Relaxed point defects in RbGa3O5 (Pna21)

Each is one defect in a periodic cell, named by the atoms that it adds and removes. Nearby atoms may have rearranged, and its site needn't be the most stable one. Unless it was free, the lattice is the bulk crystal's, which may come from another functional.

One interstitial H atom (Ga24HO40Rb8, charge +1), loosely relaxed in r2SCAN:
73
Lattice="-8.1769 0 5.1448 -8.1769 0 -5.1448 0 -12.6528 0" pbc="T T T"
Ga -8.612 -11.609 -4.708
Ga -7.612 -8.323 -4.618
O -8.762 -12.26 -2.923
O -7.168 -8.312 -2.86
O -4.651 -6.716 -2.912
O -10.151 -5.333 -2.864
O -6.042 -0.941 -2.894
O -11.348 -10.695 -2.806
O -4.411 -3.707 -2.582
O -8.512 -2.62 -2.532
Rb -10.041 -8.417 -2.372
O -7.146 -5.247 -2.368
O -11.225 -1.103 -2.35
Ga -11.878 -5.265 -2.153
Ga -7.761 -1.047 -2.16
Ga -10.532 -12.131 -2.124
Rb -5.999 -10.607 -2.14
Ga -6.429 -6.856 -2.144
Ga -3.68 -5.261 -2.12
Ga -8.682 -4.355 -2.051
Ga -4.605 -1.967 -2.077
Ga -12.78 -1.954 -2.022
O -11.694 -5.93 -0.354
O -7.596 -0.398 -0.363
O -15.752 -0.345 -0.363
O -10.316 -11.703 -0.288
O -2.163 -11.678 -0.28
O -14.284 -7.484 -0.35
O -6.275 -7.314 -0.298
O -3.517 -5.946 -0.342
O -9.054 -4.455 -0.266
O -0.99 -4.321 -0.281
O -5.045 -1.954 -0.314
O -13.182 -1.858 -0.255
O -16.097 -10.024 0.002
O -7.968 -10.033 -0.044
O -3.735 -8.926 0.101
O -13.292 -11.409 0.25
O -11.503 -8.794 0.222
O -0.916 -7.328 0.247
O -5.166 -11.538 0.284
H -10.256 -8.19 0.27
O -9.378 -7.537 0.278
Ga -8.59 -11.647 0.428
Ga -4.528 -7.369 0.43
Ga -1.737 -5.758 0.45
Rb -14.461 -4.157 0.397
Rb -10.334 -2.115 0.396
Rb -2.2 -2.049 0.394
Ga -5.827 -0.541 0.44
Ga -13.977 -0.422 0.441
Ga -7.663 -8.358 0.515
Ga -12.635 -7.362 0.462
Ga -9.978 -5.767 0.47
Rb -6.272 -4.21 0.456
Ga -11.675 -10.657 0.554
Ga -3.6 -10.686 0.568
O -8.745 -12.265 2.226
O -4.672 -6.717 2.219
O -11.304 -10.687 2.325
O -7.271 -8.282 2.269
O -10.129 -5.372 2.287
O -6.044 -0.995 2.264
O -8.483 -2.628 2.584
O -4.486 -3.71 2.667
O -11.228 -1.091 2.782
O -7.157 -5.281 2.863
Ga -10.521 -12.129 3.03
Rb -6.072 -10.608 2.963
Ga -6.425 -6.892 3.017
Ga -7.757 -1.056 3.009
Rb -10.058 -8.457 3.144
Ga -8.683 -4.349 3.119

One interstitial H atom (Ga24HO40Rb8, charge -1), loosely relaxed in r2SCAN:
73
Lattice="-8.1769 0 5.1448 -8.1769 0 -5.1448 0 -12.6528 0" pbc="T T T"
Ga -8.553 -11.613 -4.702
Ga -7.689 -8.317 -4.605
O -8.709 -12.246 -2.904
O -11.187 -10.588 -2.893
O -4.743 -6.723 -2.909
O -6.059 -1.015 -2.873
O -7.262 -8.386 -2.834
O -10.237 -5.318 -2.836
O -8.501 -2.64 -2.513
O -4.588 -3.738 -2.435
O -7.292 -5.351 -2.302
O -11.231 -0.966 -2.294
Ga -10.471 -12.024 -2.114
Rb -5.918 -10.566 -2.077
Rb -10.102 -8.277 -2.061
Ga -6.501 -6.937 -2.115
Ga -12.035 -5.252 -2.075
Ga -3.765 -5.297 -2.139
Ga -12.738 -1.953 -2.068
Ga -7.773 -1.057 -2.125
Ga -8.795 -4.383 -2.002
Ga -4.627 -1.98 -2.01
H -13.628 -5.322 -1.427
O -3.514 -5.965 -0.38
O -2.1 -11.749 -0.281
O -10.258 -11.582 -0.288
O -6.197 -7.366 -0.311
O -11.568 -6.008 -0.308
O -0.921 -4.437 -0.268
O -13.203 -1.985 -0.304
O -5.06 -1.947 -0.253
O -15.734 -0.399 -0.319
O -7.601 -0.378 -0.339
O -3.774 -9.014 -0.151
O -14.448 -7.306 -0.238
O -9.126 -4.348 -0.223
O -16.045 -10.043 -0.034
O -11.987 -8.936 0.064
O -7.718 -10.048 0.188
O -13.238 -11.586 0.31
O -5.056 -11.594 0.305
O -9.151 -7.461 0.339
Ga -4.457 -7.444 0.38
O -1.094 -7.445 0.351
Ga -12.699 -7.328 0.434
Rb -6.229 -4.313 0.35
Rb -10.332 -2.06 0.416
Ga -8.553 -11.581 0.481
Ga -3.512 -10.677 0.508
Ga -9.835 -5.817 0.523
Ga -1.794 -5.802 0.508
Rb -2.231 -2.155 0.475
Ga -13.961 -0.553 0.458
Ga -5.839 -0.525 0.476
Ga -11.717 -10.641 0.583
Rb -14.629 -4.099 0.626
Ga -7.578 -8.282 0.675
O -4.57 -6.815 2.127
O -8.743 -12.308 2.24
O -11.214 -10.675 2.326
O -10.265 -5.25 2.27
O -6.049 -0.979 2.293
O -7.041 -8.265 2.398
O -7.554 -5.519 2.366
O -4.201 -3.577 2.391
O -8.543 -2.617 2.722
O -11.281 -1.084 2.776
Ga -10.499 -12.15 3.034
Rb -5.885 -10.557 3.031
Rb -9.976 -8.35 3.011
Ga -7.747 -1.065 3.049
Ga -6.333 -6.708 3.057
Ga -8.748 -4.395 3.091
